Relaxed structures: Zn0.4375Cd0.5625Se/CdS0.125Se0.875 on Zn0.5Cd0.5Se(001)

Each layer is strained to the substrate's lattice, and an alloy is one quasirandom cell.

Bulk CdS0.125Se0.875, strained in its (001) plane (CdS0.125Se0.875), relaxed in r2SCAN+rVV10:
{"group": "C2", "cell": {"a": 11.762, "b": 11.762, "c": 12.755, "beta": 90.0}, "sites": [["Cd", "2a", 0, 0.243, 0], ["Cd", "2a", 0, 0.7502, 0], ["Cd", "2b", 0, 0.2501, 0.5], ["Cd", "2b", 0, 0.7506, 0.5], ["Cd", "4c", 0.0001, 0.4996, 0.249], ["Cd", "4c", 0.0036, 0.0036, 0.2452], ["Cd", "4c", 0.246, 0.2467, 0.2443], ["Cd", "4c", 0.2462, 0.0035, 0.0046], ["Cd", "4c", 0.2497, 0.9997, 0.5008], ["Cd", "4c", 0.25, 0.2501, 0.7501], ["S", "4c", 0.1235, 0.1256, 0.1235], ["Se", "4c", 0.1236, 0.1244, 0.6265], ["Se", "4c", 0.1243, 0.8765, 0.3736], ["Se", "4c", 0.1245, 0.3736, 0.8769], ["Se", "4c", 0.1256, 0.3736, 0.3735], ["Se", "4c", 0.1257, 0.8764, 0.876], ["Se", "4c", 0.1264, 0.6243, 0.1235], ["Se", "4c", 0.1265, 0.6256, 0.6265]]}

A superlattice of the two layers (38 Cd, 4 S, 44 Se and 10 Zn atoms), relaxed in r2SCAN:
96
Lattice="8.317 0 0 0 8.317 0 0 0 36.9243" pbc="T T T"
Zn 0.025 0.027 0.684
Cd 4.126 0.07 0.658
Zn 0.03 4.132 0.708
Cd 4.108 4.084 0.687
Se 6.337 0.011 2.071
Se 6.34 4.152 2.103
Se 1.973 0.105 2.174
Se 1.956 4.046 2.227
Zn 2.002 2.049 3.666
Cd 6.288 2.065 3.705
Cd 2.03 6.255 3.677
Cd 6.295 6.257 3.682
Se 4.022 2.074 5.062
Se 0.119 1.958 5.232
Se 4.161 6.233 5.211
Se 0.004 6.356 5.356
Cd 0.036 4.118 6.727
Cd 4.094 4.103 6.75
Zn 0.034 0.036 6.768
Cd 4.103 0.046 6.755
Se 6.346 0.119 8.169
Se 6.241 4.044 8.27
Se 1.951 8.316 8.302
Se 2.048 4.16 8.405
Zn 2.016 2.054 9.681
Zn 6.311 2.054 9.67
Zn 2.009 6.263 9.694
Cd 6.311 6.268 9.684
Se 4.164 2.044 10.892
Se 4.044 6.254 11.027
Se 0.004 2.073 11.13
Se 0.12 6.24 11.261
Cd 4.112 4.101 12.527
Zn 0.035 0.038 12.555
Cd 4.109 0.042 12.579
Zn 0.032 4.117 12.553
Se 6.348 0.005 13.95
Se 6.336 4.153 13.946
Se 1.956 0.117 14.088
Se 1.969 4.026 14.07
Cd 2.035 6.224 15.531
Cd 6.293 6.242 15.55
Zn 2.032 2.073 15.563
Cd 6.271 2.076 15.569
Se 4.038 2.061 16.982
Se 0.111 2.068 17.081
Se 4.157 6.255 17.085
Se 0.011 6.253 17.207
Cd 4.139 4.127 18.623
Cd 4.084 0.03 18.685
Cd 0.021 4.118 18.72
Cd 0.078 0.047 18.78
S 2.114 0.03 20.297
Se 6.21 0.041 20.251
Se 2.114 4.136 20.302
Se 6.207 4.118 20.255
Cd 6.231 6.239 21.813
Cd 2.094 6.299 21.795
Cd 2.15 2.025 21.877
Cd 6.174 2.079 21.923
Se 0.015 2.076 23.427
S 4.15 2.074 23.448
Se 0.009 6.245 23.406
Se 4.157 6.245 23.426
Cd 4.164 0.052 24.981
Cd 4.159 4.109 24.972
Cd 0.006 4.167 25.027
Cd 0.001 8.313 25.035
Se 2.1 0.006 26.613
Se 6.224 0.007 26.615
Se 2.1 4.156 26.615
Se 6.224 4.156 26.616
Cd 2.093 2.08 28.227
Cd 6.233 2.076 28.234
Cd 2.097 6.24 28.22
Cd 6.229 6.245 28.227
Se 0.008 2.061 29.821
Se 0.009 6.261 29.82
Se 4.159 2.062 29.857
Se 4.159 6.26 29.853
Cd 4.169 4.165 31.434
Cd 8.316 4.158 31.394
Cd 0.057 0.007 31.465
Cd 4.112 8.316 31.503
S 2.066 0.013 33.016
Se 6.261 0.002 33.037
Se 2.065 4.152 33.009
Se 6.261 4.157 33.03
Cd 2.02 6.294 34.531
Cd 2.084 2.03 34.57
Cd 6.237 2.083 34.65
Cd 6.314 6.234 34.642
S 4.136 2.083 36.052
Se 4.128 6.23 36.09
Se 0.027 2.082 36.244
Se 0.053 6.237 36.305
